Relaxed structures from a DFT study of interstitial O in a stack of amorphous HfO2 between W(110) electrodes with 6.2 more O per nm²

They can include metastable forms and reference structures, such as a clean host or a free molecule. Learned potentials proposed many of the starting structures, and made any amorphous part.

A periodic cell (Hf52O119W80), relaxed in r2SCAN:
251
Lattice="10.3903 0 0 -0.9665 10.9352 0 -1.0394 0.0606 28.8357" pbc="T T T"
W 0.144 2.071 0.029
W 7.915 2.618 0.018
W 2.558 4.093 0.053
W -0.074 4.85 0.333
W 6.208 7.188 2.133
W 3.557 7.898 2.147
W 0.892 8.561 2.14
W 8.625 9.249 2.126
W 5.938 9.954 2.089
W 3.282 10.627 2.119
W 1.601 0.359 2.168
W 9.349 1.047 2.218
W 6.676 1.724 2.209
W 4.03 2.406 2.154
W 1.389 3.063 2.248
W 6.472 4.445 2.208
W 3.805 5.137 2.212
W 8.845 6.55 2.209
W 9.105 3.756 2.288
W 1.153 5.856 2.272
W 7.312 8.395 4.245
W 8.136 0.05 4.437
W 5.468 0.721 4.4
W 2.819 1.379 4.437
W 5.239 3.447 4.448
W 5.009 6.192 4.419
W 2.35 6.874 4.449
W 4.728 8.937 4.383
W 2.086 9.599 4.429
W -0.567 10.278 4.437
W 0.166 2.063 4.497
W 7.9 2.768 4.48
W 2.598 4.121 4.45
W -0.058 4.78 4.497
W 7.657 5.455 4.456
W -0.316 7.538 4.453
O 8.223 7.167 5.523
W 3.605 7.884 6.635
W 5.981 9.893 6.631
W 1.635 0.35 6.731
W 9.366 1.012 6.738
W 6.703 1.72 6.66
W 4.031 2.41 6.654
W 1.393 3.075 6.74
W 6.471 4.41 6.728
W 3.838 5.123 6.68
W 1.151 5.818 6.686
W 6.216 7.164 6.7
W 0.893 8.577 6.666
W 3.299 10.601 6.673
W 9.142 3.764 6.827
W 8.653 9.254 6.783
W 9.001 6.38 7.167
W 2.351 6.892 8.629
W 5.527 0.697 8.711
W -0.426 10.223 8.838
W 7.932 2.669 8.945
W 2.624 4.178 8.868
W 5.049 6.093 8.886
W 4.863 8.765 8.905
W 7.131 10.89 8.869
W 3.036 1.458 9.029
W 0.348 2.107 9.025
W 5.325 3.309 8.958
W 7.382 8.13 8.979
W 2.162 9.69 8.961
W 7.591 5.4 9.084
W -0.074 7.491 9.146
W 0.188 4.725 9.259
O 3.317 5.909 10.217
O 5.382 10.374 10.18
O 7.89 9.628 10.306
O 0.597 0.615 10.423
O 3.557 3.122 10.351
O 8.268 1.31 10.536
O 8.162 4.002 10.497
O 7.958 6.847 10.542
O 3.406 8.711 10.507
O 5.657 4.659 10.581
O 3.115 0.155 10.817
O 0.294 3.247 10.772
O 0.171 6.202 10.834
Hf 1.857 7.553 11.43
Hf 6.719 2.855 11.606
O 0.001 8.558 11.57
Hf 3.858 10.411 11.826
Hf 4.014 4.84 11.903
Hf 6.956 10.586 11.918
Hf 0.473 10.545 11.978
O 6.198 0.957 12.123
Hf 9.061 7.164 12.22
Hf -0.106 2.363 12.533
O 5.417 9.198 12.506
O 9.831 0.157 12.565
O 2.585 6.21 12.699
O 2.3 9.175 12.725
O 1.721 1.464 12.918
O 8.245 2.516 12.905
O 7.904 8.79 12.908
O 5.343 3.515 12.985
O 2.836 3.796 13.196
O 5.138 6.052 13.217
O 0.034 6.484 13.576
O 4.182 0.327 13.727
O 7.79 6.377 13.689
O -0.078 3.995 13.767
Hf 6.142 7.785 13.764
O 0.25 9.81 14.086
O 7.719 0.093 14.242
Hf 3.202 2.063 14.241
Hf 1.619 5.166 14.194
O -0.403 1.422 14.592
Hf 8.702 10.155 14.553
Hf 2.182 9.732 14.734
Hf 5.418 4.708 14.784
Hf 8.052 2.136 14.915
O 7.309 4.046 14.933
Hf 9.104 5.467 14.965
O 4.512 8.642 14.96
O 7.138 8.803 15.3
O 1.92 3.194 15.521
O 3.453 5.446 15.493
O 4.609 2.936 15.574
O 2.313 0.691 15.653
O 5.806 6.571 15.837
O 2.148 7.948 15.8
O 0.602 5.534 15.935
Hf 5.548 10.212 15.852
O -1.09 7.529 15.977
O 6.681 1.319 16.195
Hf 0.566 1.82 16.368
O 9.231 2.969 16.382
O 3.49 10.407 16.403
O 8.819 10.832 16.495
Hf 3.903 7.29 16.615
O 8.213 5.498 16.866
Hf 7.448 7.451 16.942
Hf 2.797 4.222 17.221
Hf 0.625 7.334 17.162
O 0.634 9.473 17.349
Hf 5.451 2.362 17.47
O 6.196 9.217 17.466
Hf 1.991 10.966 17.636
O 4.878 4.401 17.691
O 2.548 6.217 17.713
O 0.847 3.356 17.805
O 3.447 2.066 17.948
Hf 9.228 4.183 18.071
O 7.298 3.203 18.178
O 1.064 0.928 18.295
Hf -1.128 10.161 18.45
O -0.041 5.794 18.463
O 8.682 8.173 18.514
O 4.065 8.389 18.549
O 5.788 0.573 18.618
O 6.518 6.738 18.725
O 8.437 0.05 19.043
O 1.231 7.792 19.148
O 2.502 4.262 19.297
Hf 6.14 4.798 19.337
Hf 5.742 9.736 19.419
O 2.288 10.649 19.554
Hf 7.714 1.871 19.735
Hf 1.431 2.554 19.727
O -0.795 2.651 19.712
O 5.605 2.76 19.785
O 8.138 5.092 19.752
Hf 1.305 5.792 19.967
Hf 2.735 8.544 20.103
Hf 8.109 7.103 20.189
Hf 4.662 1.072 20.404
O -0.625 9.881 20.354
O 6.67 8.546 20.821
O 3.072 2.206 20.939
O 4.194 9.859 20.858
O 6.849 0.591 20.98
O 2.839 6.635 21.016
O -0.378 6.76 21
O 0.814 4.087 21.141
O 5.825 5.222 21.211
O 0.816 1.43 21.58
O 7.741 2.922 21.613
O 1.787 9.186 21.846
Hf 0.095 10.252 22.08
Hf -0.631 2.994 22.163
O 7.742 6.879 22.397
O 4.843 1.104 22.471
O 4.115 8.095 22.805
Hf 6.888 1.351 22.939
Hf 2.421 2.286 22.934
Hf 6.966 4.878 22.861
Hf 6.115 8.137 22.902
Hf 3.463 10.034 22.885
O 9.113 4.777 23.015
Hf 3.318 6.171 23.003
Hf -0.564 6.731 22.996
O 2.636 0.231 23.234
O 8.916 1.3 23.194
O -0.922 8.884 23.172
O 5.701 10.14 23.33
O 3.019 4.199 23.426
O 1.406 6.714 23.484
O 5.412 6.145 23.563
O 6.276 3.191 23.685
O 0.595 2.64 23.827
O 3.63 10.158 24.91
O 0.791 0.117 24.964
O 3.005 2.075 24.971
O 6.236 8.179 24.975
O 6.78 1.176 25.107
Hf -0.755 1.419 25.103
O 7.249 5.297 25.117
O -0.857 7.012 25.052
O 3.344 6.369 25.187
O 1.083 8.971 25.157
O 7.826 10.45 25.214
Hf -0.992 9.153 25.283
Hf 1.821 10.969 25.377
O 8.703 3.164 25.467
Hf 2.813 4.04 25.616
O 0.956 4.966 25.551
Hf 5.779 10.137 25.626
Hf 6.523 3.154 25.748
O 4.828 4.34 25.717
Hf 1.433 7.021 25.703
Hf 5.476 6.339 25.799
Hf -1.197 5.09 26.179
O -0.038 1.065 27.336
O 0.074 6.674 27.271
O 4.788 7.685 27.317
O 2.835 0.223 27.372
O 2.485 3.033 27.437
O 7.309 4.148 27.362
O 2.135 8.292 27.429
O -0.617 9.169 27.361
O 7.022 9.703 27.439
O 4.611 10.465 27.404
O 5.282 2.348 27.453
O -0.273 3.832 27.643
W 4.473 0.687 28.731
W 1.752 1.371 28.727
W -1.22 7.549 28.733
W 6.509 8.058 28.683
W 3.765 8.855 28.689
W 1.109 9.572 28.72
W -1.625 10.381 28.706
W 4.153 3.475 28.822
W 6.677 5.468 28.82
W 4.146 6.113 28.788
W 1.485 6.783 28.807
W 6.13 10.933 28.831

A periodic cell (Hf52O119W80), relaxed in r2SCAN:
251
Lattice="10.3903 0 0 -0.9665 10.9352 0 -1.0394 0.0606 28.8357" pbc="T T T"
W 0.187 2.02 0.011
W 7.956 2.557 0.018
W 2.605 4.032 0.031
W 7.202 10.812 0.012
W -0.049 4.783 0.302
W 1.638 0.318 2.146
W 4.061 2.352 2.143
W 3.615 7.842 2.138
W 0.942 8.51 2.084
W 8.654 9.181 2.129
W 6.009 9.874 2.137
W 3.331 10.572 2.104
W 9.38 0.986 2.219
W 6.71 1.667 2.211
W 1.42 3.013 2.229
W 6.505 4.394 2.212
W 3.856 5.081 2.2
W 1.227 5.779 2.201
W 8.872 6.477 2.194
W 6.253 7.147 2.162
W 9.133 3.689 2.272
W -0.17 7.341 4.266
W 5.477 0.676 4.399
W 2.831 1.34 4.422
W 5.254 3.405 4.442
W 2.61 4.076 4.434
W 5.05 6.143 4.434
W 2.412 6.81 4.418
W 7.435 8.202 4.436
W 4.78 8.878 4.388
W 2.124 9.556 4.399
W -0.538 10.293 4.381
W 0.173 2.019 4.499
W 7.907 2.718 4.481
W -0.06 4.731 4.462
W 7.687 5.449 4.477
W 7.168 10.931 4.459
O 9.369 8.631 5.448
W 4.004 2.382 6.647
W 1.112 5.797 6.641
W 3.578 7.859 6.626
W 0.893 8.571 6.612
W 5.93 9.877 6.649
W 6.687 1.702 6.658
W 1.37 3.069 6.728
W 6.445 4.395 6.708
W 3.829 5.103 6.681
W 6.224 7.156 6.701
W 3.286 10.571 6.656
W 1.618 0.341 6.759
W 9.341 1.01 6.771
W 9.118 3.751 6.806
W 8.839 6.397 6.896
W 8.473 9.294 7.041
W 2.296 6.875 8.605
W 5.482 0.698 8.701
W 5.294 3.306 8.935
W 2.571 4.169 8.853
W 5.012 6.076 8.9
W -0.177 7.463 8.932
W 4.776 8.745 8.909
W -0.392 10.214 8.892
W 2.985 1.45 9.019
W 0.327 2.108 9.038
W 7.886 2.674 8.955
W 7.621 5.429 9.02
W 2.126 9.667 8.958
W 7.03 10.893 8.957
W 7.291 8.12 9.091
W 0.104 4.745 9.209
O 3.275 5.849 10.156
O 5.283 10.388 10.188
O 3.514 3.1 10.305
O 0.506 0.604 10.449
O 7.698 9.592 10.434
O 8.105 4.013 10.477
O 3.317 8.708 10.515
O 8.207 1.329 10.567
O 5.583 4.634 10.597
O 7.822 6.796 10.591
O 3.056 0.186 10.825
O 0.245 3.282 10.767
O 0.046 6.326 10.776
Hf 1.681 7.623 11.407
Hf 6.647 2.897 11.614
O -0.088 8.651 11.771
Hf 3.787 10.428 11.833
Hf 3.963 4.909 11.922
Hf 0.43 10.608 12.045
Hf 6.882 10.645 12.001
O 6.112 1.002 12.121
Hf 8.965 7.216 12.215
Hf -0.174 2.411 12.534
O 5.341 9.245 12.549
O 9.777 0.194 12.606
O 2.481 6.265 12.635
O 2.246 9.219 12.751
O 1.656 1.539 12.936
O 8.175 2.546 12.916
O 5.272 3.553 13.019
O 7.823 8.833 12.975
O 2.772 3.859 13.186
O 5.055 6.103 13.236
O -0.054 6.502 13.551
O 4.111 0.385 13.724
O 7.706 6.415 13.701
O -0.142 4.03 13.768
Hf 6.076 7.836 13.805
Hf 3.16 2.128 14.24
Hf 1.545 5.222 14.178
O 0.218 9.9 14.16
O 7.664 0.135 14.281
O -0.452 1.465 14.611
Hf 8.658 10.183 14.588
Hf 5.37 4.755 14.802
Hf 2.15 9.782 14.757
Hf 8.015 2.181 14.933
O 7.257 4.084 14.953
Hf 9.034 5.511 14.965
O 4.464 8.693 15.016
O 7.071 8.85 15.343
O 1.862 3.251 15.511
O 3.397 5.483 15.492
O 4.534 3.002 15.619
O 2.29 0.768 15.677
O 2.089 7.982 15.808
O 0.527 5.596 15.918
O 5.756 6.613 15.859
Hf 5.514 10.259 15.92
O -1.153 7.594 15.956
O 6.642 1.377 16.209
Hf 0.53 1.867 16.374
O 9.201 3.025 16.392
O 3.459 10.476 16.416
O 8.774 10.884 16.52
Hf 3.834 7.31 16.623
O 8.177 5.548 16.882
Hf 7.405 7.495 16.962
Hf 2.795 4.229 17.204
Hf 0.554 7.379 17.156
O 0.607 9.525 17.341
Hf 5.437 2.411 17.5
O 6.217 9.285 17.527
Hf 2.928 0.081 17.643
O 4.871 4.454 17.706
O 2.467 6.206 17.724
O 0.833 3.409 17.814
O 3.434 2.103 17.98
Hf 9.207 4.227 18.081
O 7.285 3.252 18.194
O 1.046 0.971 18.304
O -0.098 5.852 18.478
O 8.703 8.203 18.493
O 4.028 8.369 18.485
Hf -1.13 10.199 18.455
O 5.802 0.611 18.622
O 6.523 6.785 18.768
O 8.458 0.108 19.084
O 1.224 7.832 19.129
O 2.538 4.271 19.295
Hf 6.115 4.851 19.365
Hf 5.802 9.8 19.472
O 2.297 10.67 19.553
Hf 7.711 1.928 19.749
Hf 1.447 2.586 19.727
O -0.799 2.693 19.721
O 5.602 2.791 19.797
O 8.113 5.116 19.798
Hf 1.341 5.815 19.908
Hf 2.745 8.565 20.065
Hf 8.164 7.133 20.185
Hf 4.67 1.09 20.406
O -0.622 9.878 20.355
O 6.73 8.583 20.84
O 4.215 9.861 20.843
O 3.09 2.224 20.942
O 6.858 0.611 20.978
O 2.857 6.656 20.984
O -0.337 6.779 20.993
O 0.827 4.114 21.119
O 5.764 5.211 21.247
O 0.838 1.436 21.565
O 7.749 2.941 21.629
O 1.81 9.183 21.831
Hf 0.118 10.247 22.073
Hf -0.605 2.999 22.151
O 7.767 6.862 22.381
O 4.863 1.099 22.47
Hf 6.986 4.867 22.85
O 4.154 8.083 22.79
Hf 6.907 1.348 22.948
Hf 2.446 2.278 22.928
Hf 6.153 8.131 22.903
Hf 3.489 10.02 22.873
O -1.248 4.772 23.016
Hf 3.362 6.154 22.964
Hf -0.523 6.714 22.98
O 2.664 0.222 23.219
O 8.938 1.295 23.178
O -0.894 8.868 23.16
O 5.729 10.134 23.324
O 3.056 4.188 23.418
O 1.451 6.698 23.464
O 5.449 6.141 23.575
O 6.295 3.185 23.693
O 0.62 2.633 23.814
O 0.821 0.099 24.933
O 3.661 10.15 24.899
O 3.034 2.061 24.96
O -0.813 6.997 25.039
O 6.271 8.172 24.976
O 6.817 1.163 25.105
Hf -0.726 1.403 25.088
O 7.284 5.281 25.119
O 1.119 8.958 25.144
O 3.382 6.35 25.165
O 7.857 10.432 25.212
Hf -0.956 9.136 25.264
Hf 1.852 10.957 25.363
O 8.735 3.146 25.455
O 0.993 4.946 25.526
Hf 2.849 4.025 25.605
Hf 5.817 10.123 25.627
O 4.86 4.323 25.725
Hf 1.477 7.005 25.675
Hf 6.558 3.138 25.75
Hf 5.51 6.32 25.782
Hf -1.143 5.066 26.157
O -0.007 1.022 27.311
O 0.131 6.632 27.254
O 4.83 7.638 27.321
O -0.577 9.116 27.342
O 2.888 0.178 27.36
O 5.334 2.311 27.445
O 2.543 2.986 27.42
O 7.35 4.111 27.37
O 2.192 8.256 27.41
O 4.654 10.417 27.405
O 7.069 9.666 27.452
O -0.222 3.784 27.619
W 4.515 0.625 28.741
W 1.794 1.32 28.706
W -1.188 7.487 28.701
W 6.541 8.008 28.696
W 3.803 8.807 28.69
W 1.148 9.517 28.7
W -1.565 10.329 28.699
W 4.204 3.425 28.82
W 6.709 5.42 28.822
W 4.189 6.062 28.795
W 1.544 6.728 28.779

A periodic cell (Hf52O119W80), relaxed in r2SCAN:
251
Lattice="10.3903 0 0 -0.9665 10.9352 0 -1.0394 0.0606 28.8357" pbc="T T T"
W 0.153 2.032 0.014
W 7.925 2.571 0.008
W 2.571 4.067 0.029
W 7.175 10.82 0.005
W -0.069 4.808 0.316
W 1.626 0.307 2.14
W 4.038 2.364 2.138
W 0.894 8.528 2.135
W 5.983 9.871 2.134
W 3.302 10.579 2.115
W 9.361 0.992 2.211
W 6.67 1.668 2.183
W 1.412 3.015 2.21
W 6.466 4.417 2.185
W 3.81 5.095 2.203
W 8.844 6.51 2.219
W 6.225 7.145 2.159
W 3.574 7.856 2.153
W 8.637 9.189 2.154
W 9.112 3.712 2.267
W 1.161 5.813 2.254
W 5.476 0.666 4.399
W 2.839 1.333 4.425
W 0.243 1.957 4.388
W 7.791 2.76 4.363
W 5.216 3.409 4.427
W 2.583 4.086 4.439
W -0.066 4.809 4.448
W 5.014 6.156 4.417
W 2.363 6.834 4.441
W -0.315 7.503 4.446
W 7.427 8.196 4.436
W 4.75 8.883 4.398
W 2.097 9.557 4.418
W -0.564 10.238 4.447
W 7.157 10.874 4.429
W 7.659 5.458 4.474
O 9.222 2.461 5.703
W 3.579 7.864 6.63
W 0.888 8.561 6.637
W 5.981 9.858 6.636
W 6.671 1.679 6.665
W 4.026 2.377 6.652
W 1.429 3.074 6.748
W 6.449 4.411 6.703
W 3.834 5.103 6.664
W 1.122 5.794 6.65
W 6.219 7.15 6.68
W 8.62 9.172 6.729
W 3.304 10.565 6.667
W 1.635 0.303 6.765
W 8.863 6.494 6.783
W 9.417 0.896 6.915
W 9.122 3.903 7.04
W 2.303 6.868 8.607
W 5.516 0.659 8.699
W 2.627 4.154 8.838
W 5.32 3.294 8.943
W 5.015 6.11 8.863
W -0.203 7.434 8.903
W 4.814 8.755 8.917
W -0.452 10.106 8.936
W 7.113 10.84 8.885
W 3.038 1.44 9.035
W 7.862 2.642 8.976
W 7.389 8.08 8.994
W 2.124 9.647 8.98
W 0.423 2.092 9.053
W 7.547 5.402 9.121
W 0.137 4.735 9.215
O 3.316 5.864 10.132
O 5.328 10.352 10.216
O 7.89 9.607 10.32
O 0.6 0.585 10.421
O 3.602 3.167 10.368
O 8.274 1.276 10.522
O 8.145 3.978 10.512
O 5.714 4.786 10.458
O 3.358 8.703 10.516
O 7.808 6.832 10.616
O 3.126 0.187 10.825
O 0.264 3.264 10.774
O 0.036 6.345 10.779
Hf 1.698 7.613 11.389
Hf 6.722 2.843 11.62
O -0.048 8.649 11.812
Hf 3.841 10.402 11.846
Hf 4.013 4.897 11.861
Hf 6.945 10.587 11.939
Hf 0.491 10.593 12.038
O 6.192 0.963 12.134
Hf 9.006 7.203 12.211
Hf -0.126 2.397 12.54
O 5.396 9.214 12.529
O 9.826 0.184 12.577
O 2.507 6.216 12.583
O 2.294 9.201 12.75
O 1.71 1.539 12.925
O 8.234 2.527 12.917
O 5.397 3.616 12.921
O 7.86 8.829 12.938
O 2.912 3.861 13.233
O 5.084 6.115 13.207
O -0.003 6.486 13.558
O 4.16 0.368 13.735
O 7.759 6.406 13.71
O -0.068 4.014 13.767
Hf 6.122 7.813 13.789
Hf 1.612 5.209 14.171
O 0.26 9.899 14.158
O 7.707 0.122 14.261
Hf 3.182 2.096 14.267
O -0.414 1.451 14.606
Hf 8.694 10.184 14.569
Hf 5.402 4.746 14.754
Hf 2.188 9.761 14.755
Hf 8.041 2.164 14.934
O 7.291 4.068 14.936
Hf 9.095 5.494 14.963
O 4.502 8.678 14.99
O 7.128 8.834 15.325
O 1.906 3.235 15.528
O 3.443 5.485 15.496
O 4.62 2.97 15.554
O 2.313 0.744 15.685
O 5.797 6.594 15.835
O 2.141 7.974 15.811
O 0.602 5.577 15.92
Hf 5.549 10.242 15.881
O -1.099 7.561 15.973
O 6.68 1.348 16.215
Hf 0.556 1.849 16.379
O 9.225 3.01 16.385
O 3.487 10.451 16.416
O 8.803 10.869 16.512
Hf 3.893 7.31 16.622
O 8.209 5.526 16.869
Hf 7.441 7.474 16.946
Hf 2.782 4.255 17.223
Hf 0.611 7.364 17.162
O 0.628 9.505 17.354
Hf 5.442 2.394 17.475
O 6.201 9.242 17.49
Hf 2.951 0.063 17.648
O 4.863 4.427 17.7
O 2.53 6.239 17.726
O 0.837 3.386 17.814
O 3.443 2.097 17.953
Hf 9.216 4.211 18.079
O 7.289 3.232 18.184
O 1.058 0.954 18.308
O -0.054 5.822 18.463
O 8.686 8.194 18.511
O 4.057 8.406 18.544
Hf -1.13 10.186 18.458
O 5.788 0.598 18.624
O 6.515 6.761 18.734
O 8.437 0.075 19.057
O 1.221 7.818 19.151
O 2.502 4.283 19.302
Hf 6.126 4.824 19.345
Hf 5.749 9.763 19.436
O 2.285 10.672 19.566
Hf 7.707 1.896 19.739
Hf 1.431 2.578 19.732
O -0.803 2.672 19.72
O 5.602 2.781 19.791
O 8.125 5.112 19.767
Hf 1.304 5.813 19.96
Hf 2.732 8.561 20.099
Hf 8.116 7.125 20.189
Hf 4.662 1.091 20.41
O -0.634 9.891 20.364
O 6.678 8.563 20.829
O 3.075 2.229 20.942
O 4.193 9.871 20.86
O 6.847 0.605 20.981
O 2.839 6.65 21.01
O -0.375 6.775 21.001
O 0.808 4.107 21.14
O 5.8 5.227 21.222
O 0.821 1.441 21.579
O 7.739 2.934 21.622
O 1.785 9.187 21.848
Hf 0.095 10.256 22.087
Hf -0.628 3 22.164
O 7.741 6.878 22.395
O 4.845 1.111 22.475
O 4.12 8.095 22.803
Hf 6.89 1.353 22.943
Hf 2.425 2.287 22.931
Hf 6.965 4.877 22.856
Hf 6.119 8.138 22.904
Hf 3.466 10.036 22.882
O 9.114 4.78 23.019
Hf 3.324 6.171 22.993
Hf -0.561 6.729 22.995
O 2.643 0.233 23.226
O 8.921 1.298 23.19
O -0.923 8.879 23.171
O 5.706 10.141 23.33
O 3.025 4.199 23.424
O 1.411 6.711 23.479
O 5.415 6.145 23.569
O 6.272 3.192 23.687
O 0.599 2.643 23.827
O 0.795 0.108 24.936
O 3.634 10.159 24.907
O 3.009 2.07 24.967
O 6.236 8.178 24.979
O 6.783 1.172 25.104
Hf -0.749 1.416 25.099
O 7.251 5.293 25.12
O -0.851 7.009 25.051
O 3.348 6.364 25.182
O 1.09 8.967 25.158
O 7.831 10.449 25.225
Hf -0.986 9.149 25.278
Hf 1.825 10.965 25.37
O 8.703 3.156 25.458
O 0.96 4.959 25.54
Hf 2.815 4.033 25.609
Hf 5.788 10.133 25.63
Hf 6.522 3.146 25.746
O 4.828 4.335 25.723
Hf 1.438 7.013 25.695
Hf 5.48 6.331 25.792
Hf -1.188 5.078 26.173
O -0.017 1.035 27.325
O 0.087 6.648 27.267
O 4.797 7.65 27.334
O 2.849 0.184 27.367
O 5.294 2.32 27.44
O 2.503 3.01 27.424
O 7.315 4.124 27.362
O 2.154 8.257 27.426
O -0.608 9.134 27.353
O 7.036 9.659 27.447
O 4.62 10.424 27.402
O -0.257 3.801 27.625
W 4.487 0.638 28.738
W 1.758 1.332 28.712
W -1.212 7.511 28.73
W 6.512 8.027 28.709
W 3.773 8.827 28.698
W 1.118 9.533 28.715
W -1.605 10.337 28.71
W 4.17 3.438 28.817
W 6.688 5.438 28.821
W 4.158 6.085 28.796
W 1.496 6.755 28.806
